Relaxed structures: P4/mmm K2PtCl4(100) on R-3m La2GeI2(0001)

4 cells of K2PtCl4(100) on 6 of La2GeI2(0001), with [001] along [10-10]; the film is strained by −3.7% and −4.2% in the plane and +2.3% along its normal. The learned potential PET-MAD placed the film on the substrate, for up to three pairs of terminations. DFT then relaxed up to 6 Å on each side of the interface, with the rest of the substrate held and the rest of the film rigid, and the same atoms of each slab alone.

The interface (48 Cl, 18 Ge, 36 I, 24 K, 36 La and 12 Pt atoms), relaxed in r2SCAN+rVV10:
174
Lattice="0 7.7546 0 -13.4314 0 0 0 0 67.2" pbc="T T F"
I -8.955 0.007 7.5
I -4.478 0.007 7.5
I -0.001 0.007 7.5
I -11.194 3.884 7.5
I -6.717 3.884 7.5
I -2.24 3.884 7.5
La -11.194 1.294 9.575
La -6.717 1.294 9.575
La -2.24 1.294 9.575
La -8.956 5.171 9.575
La -4.479 5.171 9.575
La -0.002 5.171 9.575
Ge -8.956 2.588 11.245
Ge -4.479 2.588 11.245
Ge -0.002 2.588 11.245
Ge -11.194 6.465 11.245
Ge -6.717 6.465 11.245
Ge -2.24 6.465 11.245
La -8.954 0 12.934
La -4.477 0 12.934
La 0 0 12.934
La -11.193 3.877 12.934
La -6.716 3.877 12.934
La -2.239 3.877 12.934
I -11.193 1.292 14.996
I -6.716 1.292 14.996
I -2.239 1.292 14.996
I -8.954 5.17 14.996
I -4.477 5.17 14.996
I 0 5.17 14.996
I -8.954 2.585 18.337
I -4.477 2.585 18.337
I 0 2.585 18.337
I -11.193 6.462 18.337
I -6.716 6.462 18.337
I -2.239 6.462 18.337
La -8.954 0 20.399
La -4.477 0 20.399
La 0 0 20.399
La -11.193 3.877 20.399
La -6.716 3.877 20.399
La -2.239 3.877 20.399
Ge -11.193 1.292 22.074
Ge -6.716 1.292 22.074
Ge -2.239 1.292 22.074
Ge -8.954 5.17 22.074
Ge -4.477 5.17 22.074
Ge 0 5.17 22.074
La -8.954 2.585 23.75
La -4.477 2.585 23.75
La 0 2.585 23.75
La -11.193 6.462 23.75
La -6.716 6.462 23.75
La -2.239 6.462 23.75
I -8.954 0 25.811
I -4.477 0 25.811
I 0 0 25.811
I -11.193 3.877 25.811
I -6.716 3.877 25.811
I -2.239 3.877 25.811
I -11.193 1.292 29.152
I -6.716 1.292 29.152
I -2.239 1.292 29.152
I -8.954 5.17 29.152
I -4.477 5.17 29.152
I 0 5.17 29.152
La -8.954 2.585 31.214
La -4.477 2.585 31.214
La 0 2.585 31.214
La -11.193 6.462 31.214
La -6.716 6.462 31.214
La -2.239 6.462 31.214
Ge -8.955 0.008 32.895
Ge -11.188 3.876 32.894
Ge -6.72 3.876 32.894
Ge -2.239 3.872 32.895
Ge -13.43 7.75 32.895
Ge -4.48 7.749 32.895
La -11.2 1.293 34.585
La -6.71 1.292 34.584
La -2.238 1.285 34.577
La -13.416 5.152 34.575
La -8.954 5.197 34.574
La -4.494 5.153 34.576
I -8.954 2.651 36.608
I -2.238 6.386 36.591
I -4.473 2.569 36.662
I -0.007 2.57 36.664
I -11.201 6.468 36.659
I -6.711 6.47 36.661
K -8.992 0.443 39.26
K -2.277 0.671 39.318
Cl -10.611 2.535 40.627
Cl -7.372 2.53 40.628
Cl -3.898 6.31 40.63
Cl -0.656 6.311 40.63
Cl -3.901 2.641 40.71
Cl -0.653 2.643 40.709
Cl -10.615 6.235 40.695
Cl -7.374 6.232 40.694
K -5.631 0.547 42.297
K -12.353 0.551 42.297
Pt -8.992 2.502 42.284
Pt -8.994 6.304 42.345
Pt -2.278 6.34 42.285
Pt -2.277 2.565 42.356
K -12.342 4.431 42.393
K -5.646 4.428 42.391
Cl -10.586 2.473 43.961
Cl -7.398 2.469 43.962
Cl -3.886 2.481 44.016
Cl -0.668 2.481 44.016
Cl -10.6 6.379 44.01
Cl -7.387 6.377 44.009
Cl -3.873 6.375 43.962
Cl -0.683 6.378 43.962
K -8.993 0.549 45.875
K -2.277 0.549 45.875
K -8.993 4.426 45.875
K -2.277 4.426 45.875
Cl -10.602 2.456 47.776
Cl -7.387 2.522 47.779
Cl -3.887 2.456 47.776
Cl -0.671 2.522 47.779
Cl -10.602 6.333 47.776
Cl -3.887 6.333 47.776
Cl -7.387 6.399 47.779
Cl -0.671 6.399 47.779
K -12.352 0.548 49.441
K -5.636 0.548 49.441
Pt -8.996 2.484 49.442
Pt -2.28 2.484 49.442
K -12.352 4.425 49.441
K -5.636 4.425 49.441
Pt -8.996 6.362 49.442
Pt -2.28 6.362 49.442
Cl -10.603 2.455 51.107
Cl -7.386 2.52 51.105
Cl -3.888 2.455 51.107
Cl -0.67 2.52 51.105
Cl -10.603 6.332 51.107
Cl -3.888 6.332 51.107
Cl -7.386 6.397 51.105
Cl -0.67 6.397 51.105
K -8.993 0.549 53.009
K -2.277 0.549 53.009
K -8.993 4.426 53.009
K -2.277 4.426 53.009
Cl -10.601 2.486 54.872
Cl -7.385 2.485 54.87
Cl -3.885 2.486 54.872
Cl -0.669 2.485 54.87
Cl -10.601 6.366 54.871
Cl -7.387 6.371 54.873
Cl -3.886 6.366 54.871
Cl -0.671 6.371 54.873
K -12.349 0.55 56.523
K -5.633 0.55 56.523
Pt -8.992 2.461 56.542
Pt -2.276 2.461 56.542
K -12.356 4.428 56.518
K -5.641 4.428 56.518
Pt -8.996 6.388 56.543
Pt -2.281 6.388 56.543
Cl -10.608 2.441 58.201
Cl -7.373 2.445 58.2
Cl -3.892 2.441 58.201
Cl -0.657 2.445 58.2
Cl -10.616 6.408 58.2
Cl -7.38 6.422 58.202
Cl -3.9 6.408 58.2
Cl -0.664 6.422 58.202
K -8.989 4.426 59.714
K -2.273 4.426 59.714

The strained slab of P4/mmm K2PtCl4(100) alone (48 Cl, 24 K and 12 Pt atoms), relaxed in r2SCAN+rVV10:
84
Lattice="0 7.7546 0 -13.4314 0 0 0 0 33.6" pbc="T T F"
K -8.992 0.546 6.571
K -2.277 0.546 6.571
Cl -10.614 2.548 8.029
Cl -3.898 2.548 8.029
Cl -7.375 2.55 8.029
Cl -0.659 2.55 8.029
Cl -10.612 6.297 8.029
Cl -7.373 6.297 8.029
Cl -3.896 6.297 8.029
Cl -0.657 6.297 8.029
K -12.352 0.545 9.688
K -5.636 0.545 9.688
Pt -8.994 2.512 9.682
Pt -2.279 2.512 9.682
K -12.351 4.423 9.726
K -5.635 4.423 9.726
Pt -8.992 6.333 9.683
Pt -2.277 6.333 9.683
Cl -10.596 2.478 11.351
Cl -7.392 2.479 11.35
Cl -3.88 2.478 11.351
Cl -0.676 2.479 11.35
Cl -10.595 6.366 11.351
Cl -7.39 6.366 11.351
Cl -3.879 6.366 11.351
Cl -0.675 6.366 11.351
K -8.992 0.544 13.231
K -2.277 0.544 13.231
K -8.992 4.421 13.231
K -2.277 4.421 13.231
Cl -10.602 2.451 15.132
Cl -7.387 2.517 15.135
Cl -3.886 2.451 15.132
Cl -0.671 2.517 15.135
Cl -10.602 6.329 15.132
Cl -3.886 6.329 15.132
Cl -7.387 6.394 15.135
Cl -0.671 6.394 15.135
K -12.352 0.543 16.797
K -5.636 0.543 16.797
Pt -8.995 2.48 16.799
Pt -2.28 2.48 16.799
K -12.352 4.42 16.797
K -5.636 4.42 16.797
Pt -8.995 6.357 16.799
Pt -2.28 6.357 16.799
Cl -10.603 2.451 18.463
Cl -7.385 2.516 18.461
Cl -3.887 2.451 18.463
Cl -0.669 2.516 18.461
Cl -10.603 6.328 18.463
Cl -3.887 6.328 18.463
Cl -7.385 6.393 18.461
Cl -0.669 6.393 18.461
K -8.992 0.544 20.365
K -2.277 0.544 20.365
K -8.992 4.421 20.365
K -2.277 4.421 20.365
Cl -10.601 2.481 22.228
Cl -7.384 2.481 22.227
Cl -3.885 2.481 22.228
Cl -0.668 2.481 22.227
Cl -10.601 6.362 22.227
Cl -7.387 6.367 22.229
Cl -3.885 6.362 22.227
Cl -0.671 6.367 22.229
K -12.349 0.546 23.879
K -5.633 0.546 23.879
Pt -8.991 2.457 23.898
Pt -2.276 2.457 23.898
K -12.356 4.424 23.874
K -5.64 4.424 23.874
Pt -8.996 6.384 23.899
Pt -2.28 6.384 23.899
Cl -10.607 2.437 25.557
Cl -7.373 2.441 25.556
Cl -3.892 2.437 25.557
Cl -0.657 2.441 25.556
Cl -10.616 6.403 25.556
Cl -7.379 6.417 25.558
Cl -3.9 6.403 25.556
Cl -0.663 6.417 25.558
K -8.988 4.422 27.07
K -2.273 4.422 27.07
